Relaxed crystal structures

TmCuS2 (Pnma), relaxed in r2SCAN:
{"group": "Pnma", "cell": {"a": 13.209, "b": 3.896, "c": 6.201}, "sites": [["Tm", "4c", 0.1341, 0.25, -0.0004], ["Cu", "4c", 0.455, 0.25, 0.1201], ["S", "4c", 0.2948, 0.25, 0.2607], ["S", "4c", 0.4601, 0.25, 0.7425]]}
